Relaxed surfaces of AlGaNi2 (P4/mmm)

Miller indices refer to the conventional cell with roughly a = 2.9 Å, c = 5.7 Å. A slab's termination, or an adsorbate's site, needn't be the most stable one. Unless it was free, the lattice is the bulk crystal's, which may come from another functional.

A (110) slab (5 Al, 5 Ga and 10 Ni atoms), relaxed in r2SCAN:
20
Lattice="4.0737 0 0 0 5.6974 0 0 0 22.1275" pbc="T T F"
Ga 2.037 2.849 6.786
Al 2.037 0 6.964
Ni 0 1.446 7.091
Ni 0 4.251 7.091
Al 0 0 9.012
Ga 0 2.849 9.025
Ni 2.037 1.43 9.053
Ni 2.037 4.268 9.053
Al 2.037 0 11.064
Ni 0 1.413 11.064
Ga 2.037 2.849 11.064
Ni 0 4.285 11.064
Al 0 0 13.115
Ni 2.037 1.43 13.074
Ga 0 2.849 13.102
Ni 2.037 4.268 13.074
Ni 0 1.446 15.036
Ni 0 4.251 15.036
Al 2.037 0 15.164
Ga 2.037 2.849 15.342

A (110) slab with H added as an adsorbate (10 Al, 10 Ga, 1 H and 20 Ni atoms), relaxed in r2SCAN with the first 24 atoms held:
41
Lattice="4.0737 5.6974 0 -4.0737 5.6974 0 0 0 22.1275" pbc="T T F"
Ga -2.037 2.849 5.536
Ga 2.037 2.849 5.536
Al -2.037 5.697 5.714
Al 2.037 5.697 5.714
Ni 0 1.446 5.841
Ni 0 4.251 5.841
Ni 0 7.143 5.841
Ni 0 9.949 5.841
Al 0 0 7.762
Ga 0 2.849 7.775
Ni -2.037 4.268 7.803
Ni 2.037 4.268 7.803
Al 0 5.697 7.762
Ni -2.037 7.127 7.803
Ni 2.037 7.127 7.803
Ga 0 8.546 7.775
Ni 0 1.413 9.814
Ga -2.037 2.849 9.814
Ga 2.037 2.849 9.814
Ni 0 4.285 9.814
Al -2.037 5.697 9.814
Al 2.037 5.697 9.814
Ni 0 7.11 9.814
Ni 0 9.982 9.814
Ni -2.043 4.27 11.845
Ni 2.033 4.272 11.841
Al -0.006 5.697 11.828
Ni -2.043 7.125 11.845
Ni 2.033 7.122 11.841
Ga -0.005 2.872 11.868
Al 4.069 5.697 11.872
Ga -0.005 8.523 11.868
Ni -0.018 1.503 13.795
Ni -0.019 4.352 13.83
Ni -0.019 7.043 13.83
Ni -0.018 9.892 13.795
Al -2.133 5.697 13.9
Al 2.105 5.697 13.898
Ga 2.023 2.842 14.105
Ga 2.023 8.552 14.105
H 0.268 5.697 14.768

A (110) slab with H added as an adsorbate (10 Al, 10 Ga, 1 H and 20 Ni atoms), relaxed in r2SCAN with the first 24 atoms held:
41
Lattice="4.0737 5.6974 0 -4.0737 5.6974 0 0 0 22.1275" pbc="T T F"
Ga -2.037 2.849 5.536
Ga 2.037 2.849 5.536
Al -2.037 5.697 5.714
Al 2.037 5.697 5.714
Ni 0 1.446 5.841
Ni 0 4.251 5.841
Ni 0 7.143 5.841
Ni 0 9.949 5.841
Al 0 0 7.762
Ga 0 2.849 7.775
Ni -2.037 4.268 7.803
Ni 2.037 4.268 7.803
Al 0 5.697 7.762
Ni -2.037 7.127 7.803
Ni 2.037 7.127 7.803
Ga 0 8.546 7.775
Ni 0 1.413 9.814
Ga -2.037 2.849 9.814
Ga 2.037 2.849 9.814
Ni 0 4.285 9.814
Al -2.037 5.697 9.814
Al 2.037 5.697 9.814
Ni 0 7.11 9.814
Ni 0 9.982 9.814
Ga 0.009 2.844 11.848
Ni 2.043 4.261 11.846
Ni -2.033 7.134 11.843
Ni 2.039 7.128 11.826
Ga 0.017 8.551 11.838
Ni -2.002 4.267 11.873
Al -4.063 5.693 11.853
Al 0.008 5.697 11.877
Ni -0.014 1.412 13.775
Ni -0.005 4.188 13.848
Ni -0.01 7.158 13.792
Ni -0.002 9.97 13.779
Al -2.034 5.698 13.935
Al 2.03 5.712 13.905
Ga 1.996 8.54 14.083
Ga -1.994 8.551 14.079
H 0.652 3.683 15.13

A (110) slab with CH3 added as an adsorbate (10 Al, 1 C, 10 Ga, 3 H and 20 Ni atoms), relaxed in r2SCAN with the first 24 atoms held:
44
Lattice="4.0737 5.6974 0 -4.0737 5.6974 0 0 0 22.1275" pbc="T T F"
Ga -2.037 2.849 5.536
Ga 2.037 2.849 5.536
Al -2.037 5.697 5.714
Al 2.037 5.697 5.714
Ni 0 1.446 5.841
Ni 0 4.251 5.841
Ni 0 7.143 5.841
Ni 0 9.949 5.841
Al 0 0 7.762
Ga 0 2.849 7.775
Ni -2.037 4.268 7.803
Ni 2.037 4.268 7.803
Al 0 5.697 7.762
Ni -2.037 7.127 7.803
Ni 2.037 7.127 7.803
Ga 0 8.546 7.775
Ni 0 1.413 9.814
Ga -2.037 2.849 9.814
Ga 2.037 2.849 9.814
Ni 0 4.285 9.814
Al -2.037 5.697 9.814
Al 2.037 5.697 9.814
Ni 0 7.11 9.814
Ni 0 9.982 9.814
Ni -2.069 4.277 11.848
Ni 2.011 4.268 11.839
Al -0.025 5.697 11.84
Ni -2.07 7.118 11.848
Ni 2.011 7.126 11.839
Ga -0.028 2.888 11.875
Al 4.051 5.697 11.856
Ga -0.028 8.507 11.875
Ni -0.015 1.493 13.779
Ni -0.015 9.901 13.779
Ni -0.016 4.37 13.865
Al -2.144 5.697 13.908
Al 2.124 5.697 13.859
Ni -0.016 7.027 13.864
Ga 2.003 2.875 14.045
Ga 2.004 8.52 14.045
C -0.67 5.698 15.529
H -0.144 4.814 15.918
H -0.143 6.583 15.916
H -1.643 5.699 16.047

A (110) slab with CH3 added as an adsorbate (10 Al, 1 C, 10 Ga, 3 H and 20 Ni atoms), relaxed in r2SCAN with the first 24 atoms held:
44
Lattice="4.0737 5.6974 0 -4.0737 5.6974 0 0 0 22.1275" pbc="T T F"
Ga -2.037 2.849 5.536
Ga 2.037 2.849 5.536
Al -2.037 5.697 5.714
Al 2.037 5.697 5.714
Ni 0 1.446 5.841
Ni 0 4.251 5.841
Ni 0 7.143 5.841
Ni 0 9.949 5.841
Al 0 0 7.762
Ga 0 2.849 7.775
Ni -2.037 4.268 7.803
Ni 2.037 4.268 7.803
Al 0 5.697 7.762
Ni -2.037 7.127 7.803
Ni 2.037 7.127 7.803
Ga 0 8.546 7.775
Ni 0 1.413 9.814
Ga -2.037 2.849 9.814
Ga 2.037 2.849 9.814
Ni 0 4.285 9.814
Al -2.037 5.697 9.814
Al 2.037 5.697 9.814
Ni 0 7.11 9.814
Ni 0 9.982 9.814
Ga 0.001 2.849 11.803
Ni 2.039 4.264 11.788
Ni 2.039 7.131 11.788
Ga 0.001 8.545 11.803
Al 0 0 11.875
Ni -2.037 4.305 11.932
Al 0.001 5.697 11.872
Ni -2.037 7.089 11.932
Ni -0.022 1.498 13.742
Ni 0.016 4.205 13.74
Ni 0.016 7.19 13.74
Ni -0.022 9.897 13.742
Al 2.035 5.697 13.87
Ga 2.032 2.882 14.068
Ga 2.032 8.513 14.068
Al -2.039 5.697 14.205
C -2.024 5.697 16.218
H -1.508 4.814 16.597
H -3.044 5.697 16.608
H -1.508 6.581 16.597

A (102) slab (5 Al, 5 Ga and 10 Ni atoms), relaxed in r2SCAN:
20
Lattice="2.8806 0 0 0 8.1025 0 0 0 22.0886" pbc="T T F"
Ga 0 2.011 6.841
Al 0 6.047 6.936
Ni 1.44 4.01 7.085
Ni 1.44 8.101 7.11
Al 0 4.008 9.002
Ni 1.44 6.038 9.041
Ga 0 8.075 9.018
Ni 1.44 1.997 9.055
Al 0 1.958 11.044
Ni 1.44 3.977 11.032
Ga 0 6.009 11.044
Ni 1.44 8.042 11.056
Ni 1.44 1.919 13.033
Ni 1.44 5.98 13.048
Ga 0 3.944 13.07
Al 0 8.011 13.087
Ni 1.44 3.917 14.979
Ni 1.44 8.008 15.004
Ga 0 1.905 15.248
Al 0 5.972 15.153

A (102) slab with H added as an adsorbate (15 Al, 15 Ga, 1 H and 30 Ni atoms), relaxed in r2SCAN with the first 36 atoms held:
61
Lattice="2.8806 8.1025 0 -8.6417 0 0 0 0 22.0886" pbc="T T F"
Ga -5.761 2.011 5.591
Ga -2.881 2.011 5.591
Ga 0 2.011 5.591
Al -5.761 6.047 5.686
Al -2.881 6.047 5.686
Al 0 6.047 5.686
Ni -7.201 4.01 5.835
Ni -4.321 4.01 5.835
Ni -1.44 4.01 5.835
Ni -4.321 8.101 5.86
Ni -1.44 8.101 5.86
Ni 1.44 8.101 5.86
Ni -7.201 1.997 7.805
Ni -4.321 1.997 7.805
Ni -1.44 1.997 7.805
Al -5.761 4.008 7.752
Al -2.881 4.008 7.752
Al 0 4.008 7.752
Ni -4.321 6.038 7.791
Ni -1.44 6.038 7.791
Ni 1.44 6.038 7.791
Ga -5.761 8.075 7.768
Ga -2.881 8.075 7.768
Ga 0 8.075 7.768
Al -5.761 1.958 9.794
Al -2.881 1.958 9.794
Al 0 1.958 9.794
Ni -7.201 3.977 9.782
Ni -4.321 3.977 9.782
Ni -1.44 3.977 9.782
Ga -5.761 6.009 9.794
Ga -2.881 6.009 9.794
Ga 0 6.009 9.794
Ni -4.321 8.042 9.806
Ni -1.44 8.042 9.806
Ni 1.44 8.042 9.806
Ni -7.206 1.919 11.788
Ni -4.309 1.921 11.802
Ni -1.445 1.927 11.797
Ga -5.749 3.934 11.847
Ga -2.882 3.942 11.779
Ga -0.01 3.94 11.844
Ni -4.313 5.97 11.805
Ni -1.456 5.972 11.811
Ni 1.445 5.966 11.796
Al -5.762 8.009 11.826
Al -2.885 8.023 11.826
Al 0.004 7.994 11.829
Ni -7.205 3.909 13.743
Ni -4.335 8.016 13.748
Ni -1.451 7.989 13.747
Ni 1.464 7.98 13.748
Ni -4.232 3.899 13.775
Ni -1.528 3.901 13.773
Al -5.76 5.958 13.897
Al -2.893 6.037 13.881
Al 0.005 5.963 13.894
Ga -2.873 1.809 13.955
Ga -5.76 1.903 14.005
Ga -0.007 1.905 14.011
H -2.88 4.304 14.71

A (102) slab with H added as an adsorbate (15 Al, 15 Ga, 1 H and 30 Ni atoms), relaxed in r2SCAN with the first 36 atoms held:
61
Lattice="2.8806 8.1025 0 -8.6417 0 0 0 0 22.0886" pbc="T T F"
Ga -5.761 2.011 5.591
Ga -2.881 2.011 5.591
Ga 0 2.011 5.591
Al -5.761 6.047 5.686
Al -2.881 6.047 5.686
Al 0 6.047 5.686
Ni -7.201 4.01 5.835
Ni -4.321 4.01 5.835
Ni -1.44 4.01 5.835
Ni -4.321 8.101 5.86
Ni -1.44 8.101 5.86
Ni 1.44 8.101 5.86
Ni -7.201 1.997 7.805
Ni -4.321 1.997 7.805
Ni -1.44 1.997 7.805
Al -5.761 4.008 7.752
Al -2.881 4.008 7.752
Al 0 4.008 7.752
Ni -4.321 6.038 7.791
Ni -1.44 6.038 7.791
Ni 1.44 6.038 7.791
Ga -5.761 8.075 7.768
Ga -2.881 8.075 7.768
Ga 0 8.075 7.768
Al -5.761 1.958 9.794
Al -2.881 1.958 9.794
Al 0 1.958 9.794
Ni -7.201 3.977 9.782
Ni -4.321 3.977 9.782
Ni -1.44 3.977 9.782
Ga -5.761 6.009 9.794
Ga -2.881 6.009 9.794
Ga 0 6.009 9.794
Ni -4.321 8.042 9.806
Ni -1.44 8.042 9.806
Ni 1.44 8.042 9.806
Ni -7.208 1.901 11.803
Ni -4.315 1.907 11.793
Ni -1.437 1.898 11.797
Ga -5.758 3.917 11.805
Ga -2.879 3.937 11.807
Ga -0.005 3.95 11.809
Ni -4.333 5.98 11.808
Ni -1.446 5.983 11.799
Ni 1.454 5.977 11.813
Al -5.762 8.004 11.798
Al -2.889 8.006 11.859
Al 0.006 8.002 11.856
Ni -7.19 3.921 13.719
Ni -4.311 3.894 13.722
Ni -1.465 3.932 13.723
Ni -4.413 8.008 13.794
Ni -1.437 8.002 13.766
Ni 1.527 8.003 13.792
Al -5.751 5.891 13.881
Al -2.885 5.976 13.899
Al -0.003 5.971 13.895
Ga -5.767 1.887 14.006
Ga -2.872 1.887 14.009
Ga -0.009 1.985 13.952
H -5.763 7.596 14.737

A (102) slab with H added as an adsorbate (15 Al, 15 Ga, 1 H and 30 Ni atoms), relaxed in r2SCAN with the first 36 atoms held:
61
Lattice="2.8806 8.1025 0 -8.6417 0 0 0 0 22.0886" pbc="T T F"
Ga -5.761 2.011 5.591
Ga -2.881 2.011 5.591
Ga 0 2.011 5.591
Al -5.761 6.047 5.686
Al -2.881 6.047 5.686
Al 0 6.047 5.686
Ni -7.201 4.01 5.835
Ni -4.321 4.01 5.835
Ni -1.44 4.01 5.835
Ni -4.321 8.101 5.86
Ni -1.44 8.101 5.86
Ni 1.44 8.101 5.86
Ni -7.201 1.997 7.805
Ni -4.321 1.997 7.805
Ni -1.44 1.997 7.805
Al -5.761 4.008 7.752
Al -2.881 4.008 7.752
Al 0 4.008 7.752
Ni -4.321 6.038 7.791
Ni -1.44 6.038 7.791
Ni 1.44 6.038 7.791
Ga -5.761 8.075 7.768
Ga -2.881 8.075 7.768
Ga 0 8.075 7.768
Al -5.761 1.958 9.794
Al -2.881 1.958 9.794
Al 0 1.958 9.794
Ni -7.201 3.977 9.782
Ni -4.321 3.977 9.782
Ni -1.44 3.977 9.782
Ga -5.761 6.009 9.794
Ga -2.881 6.009 9.794
Ga 0 6.009 9.794
Ni -4.321 8.042 9.806
Ni -1.44 8.042 9.806
Ni 1.44 8.042 9.806
Ni -7.2 1.912 11.782
Ni -4.324 1.911 11.784
Ni -1.436 1.947 11.825
Ga -5.76 3.933 11.795
Ga -2.876 3.947 11.827
Ga -0.001 3.947 11.829
Ni -4.332 5.971 11.802
Ni -1.439 5.988 11.792
Ni 1.444 5.97 11.803
Al -5.766 8.011 11.839
Al -2.888 8.008 11.826
Al 0.009 8.016 11.829
Ni -7.159 3.891 13.71
Ni -4.354 3.899 13.712
Ni -1.445 7.99 13.725
Ni -1.44 3.903 13.795
Ni -4.314 7.979 13.756
Ni 1.435 7.987 13.763
Al -5.763 5.959 13.921
Al -2.882 5.959 13.884
Al -0.002 5.959 13.889
Ga -5.762 1.875 14.015
Ga -2.898 1.879 13.985
Ga 0.018 1.871 13.995
H -1.393 4.909 14.96

A (102) slab with CH3 added as an adsorbate (15 Al, 1 C, 15 Ga, 3 H and 30 Ni atoms), relaxed in r2SCAN with the first 36 atoms held:
64
Lattice="2.8806 8.1025 0 -8.6417 0 0 0 0 22.0886" pbc="T T F"
Ga -5.761 2.011 5.591
Ga -2.881 2.011 5.591
Ga 0 2.011 5.591
Al -5.761 6.047 5.686
Al -2.881 6.047 5.686
Al 0 6.047 5.686
Ni -7.201 4.01 5.835
Ni -4.321 4.01 5.835
Ni -1.44 4.01 5.835
Ni -4.321 8.101 5.86
Ni -1.44 8.101 5.86
Ni 1.44 8.101 5.86
Ni -7.201 1.997 7.805
Ni -4.321 1.997 7.805
Ni -1.44 1.997 7.805
Al -5.761 4.008 7.752
Al -2.881 4.008 7.752
Al 0 4.008 7.752
Ni -4.321 6.038 7.791
Ni -1.44 6.038 7.791
Ni 1.44 6.038 7.791
Ga -5.761 8.075 7.768
Ga -2.881 8.075 7.768
Ga 0 8.075 7.768
Al -5.761 1.958 9.794
Al -2.881 1.958 9.794
Al 0 1.958 9.794
Ni -7.201 3.977 9.782
Ni -4.321 3.977 9.782
Ni -1.44 3.977 9.782
Ga -5.761 6.009 9.794
Ga -2.881 6.009 9.794
Ga 0 6.009 9.794
Ni -4.321 8.042 9.806
Ni -1.44 8.042 9.806
Ni 1.44 8.042 9.806
Ni -7.207 1.941 11.778
Ni -4.314 1.945 11.805
Ni -1.439 1.956 11.805
Ga -2.882 3.965 11.81
Ni -4.308 5.99 11.817
Ni -1.462 5.994 11.818
Ni 1.447 5.981 11.769
Al -5.764 8.029 11.811
Al -2.888 8.043 11.817
Al 0.01 8.013 11.818
Ga -5.737 3.951 11.86
Ga -0.022 3.962 11.856
Ni -7.204 3.934 13.737
Ni -4.338 8.019 13.734
Ni -1.465 7.997 13.728
Ni 1.483 8.011 13.743
Ni -4.256 3.905 13.826
Ni -1.501 3.907 13.823
Ga -2.88 1.803 13.891
Al -5.785 5.987 13.862
Al -2.893 6.037 13.889
Al 0.031 6.002 13.853
Ga -5.777 1.907 13.995
Ga 0.017 1.918 14.002
C -2.876 4.583 15.476
H -3.752 4.015 15.831
H -1.985 4.023 15.815
H -2.873 5.506 16.076

A (102) slab with CH3 added as an adsorbate (15 Al, 1 C, 15 Ga, 3 H and 30 Ni atoms), relaxed in r2SCAN with the first 36 atoms held:
64
Lattice="2.8806 8.1025 0 -8.6417 0 0 0 0 22.0886" pbc="T T F"
Ga -5.761 2.011 5.591
Ga -2.881 2.011 5.591
Ga 0 2.011 5.591
Al -5.761 6.047 5.686
Al -2.881 6.047 5.686
Al 0 6.047 5.686
Ni -7.201 4.01 5.835
Ni -4.321 4.01 5.835
Ni -1.44 4.01 5.835
Ni -4.321 8.101 5.86
Ni -1.44 8.101 5.86
Ni 1.44 8.101 5.86
Ni -7.201 1.997 7.805
Ni -4.321 1.997 7.805
Ni -1.44 1.997 7.805
Al -5.761 4.008 7.752
Al -2.881 4.008 7.752
Al 0 4.008 7.752
Ni -4.321 6.038 7.791
Ni -1.44 6.038 7.791
Ni 1.44 6.038 7.791
Ga -5.761 8.075 7.768
Ga -2.881 8.075 7.768
Ga 0 8.075 7.768
Al -5.761 1.958 9.794
Al -2.881 1.958 9.794
Al 0 1.958 9.794
Ni -7.201 3.977 9.782
Ni -4.321 3.977 9.782
Ni -1.44 3.977 9.782
Ga -5.761 6.009 9.794
Ga -2.881 6.009 9.794
Ga 0 6.009 9.794
Ni -4.321 8.042 9.806
Ni -1.44 8.042 9.806
Ni 1.44 8.042 9.806
Ni -7.203 1.879 11.803
Ni -4.312 1.883 11.789
Ni -1.442 1.87 11.801
Ga -5.754 3.895 11.794
Ga -2.878 3.917 11.794
Ga -0.009 3.93 11.802
Ni -4.34 5.958 11.819
Ni -1.448 5.968 11.774
Ni 1.465 5.954 11.82
Al -5.761 7.983 11.819
Al -2.9 7.988 11.87
Al 0.018 7.979 11.865
Ni -7.171 3.906 13.704
Ni -4.313 3.884 13.71
Ni -1.482 3.897 13.715
Ni -4.406 7.993 13.836
Ni -1.436 7.973 13.761
Ni 1.515 7.987 13.832
Ga -0.002 1.986 13.895
Al -5.751 5.886 13.894
Al -2.862 5.942 13.864
Al -0.026 5.927 13.854
Ga -5.752 1.875 13.995
Ga -2.892 1.87 13.995
C -5.761 7.319 15.507
H -4.882 7.882 15.861
H 1.992 7.87 15.857
H -5.756 6.383 16.084

A (102) slab with CH3 added as an adsorbate (15 Al, 1 C, 15 Ga, 3 H and 30 Ni atoms), relaxed in r2SCAN with the first 36 atoms held:
64
Lattice="2.8806 8.1025 0 -8.6417 0 0 0 0 22.0886" pbc="T T F"
Ga -5.761 2.011 5.591
Ga -2.881 2.011 5.591
Ga 0 2.011 5.591
Al -5.761 6.047 5.686
Al -2.881 6.047 5.686
Al 0 6.047 5.686
Ni -7.201 4.01 5.835
Ni -4.321 4.01 5.835
Ni -1.44 4.01 5.835
Ni -4.321 8.101 5.86
Ni -1.44 8.101 5.86
Ni 1.44 8.101 5.86
Ni -7.201 1.997 7.805
Ni -4.321 1.997 7.805
Ni -1.44 1.997 7.805
Al -5.761 4.008 7.752
Al -2.881 4.008 7.752
Al 0 4.008 7.752
Ni -4.321 6.038 7.791
Ni -1.44 6.038 7.791
Ni 1.44 6.038 7.791
Ga -5.761 8.075 7.768
Ga -2.881 8.075 7.768
Ga 0 8.075 7.768
Al -5.761 1.958 9.794
Al -2.881 1.958 9.794
Al 0 1.958 9.794
Ni -7.201 3.977 9.782
Ni -4.321 3.977 9.782
Ni -1.44 3.977 9.782
Ga -5.761 6.009 9.794
Ga -2.881 6.009 9.794
Ga 0 6.009 9.794
Ni -4.321 8.042 9.806
Ni -1.44 8.042 9.806
Ni 1.44 8.042 9.806
Ni -7.204 1.925 11.781
Ni -4.329 1.924 11.773
Ni -1.432 1.964 11.842
Ga -5.781 3.944 11.775
Ga -2.865 3.955 11.837
Ni -4.313 5.969 11.826
Ni -1.453 6.003 11.81
Ni 1.459 5.985 11.771
Al -5.758 8.022 11.834
Al -2.892 8.02 11.822
Al 0.015 8.027 11.82
Ga -0.027 3.96 11.869
Ni -7.157 3.919 13.717
Ni -4.403 3.879 13.669
Ni -1.455 7.983 13.713
Al 0.051 5.997 13.82
Ni -4.307 7.982 13.758
Ni 1.465 8.027 13.757
Ga -2.921 1.861 13.934
Ni -1.512 3.951 13.902
Al -5.76 5.975 13.916
Al -2.863 5.962 13.938
Ga -5.773 1.873 14.024
Ga 0.032 1.91 13.999
C -1.963 4.827 15.727
H -2.787 5.492 16.046
H -2.205 3.876 16.203
H -1.075 5.249 16.198
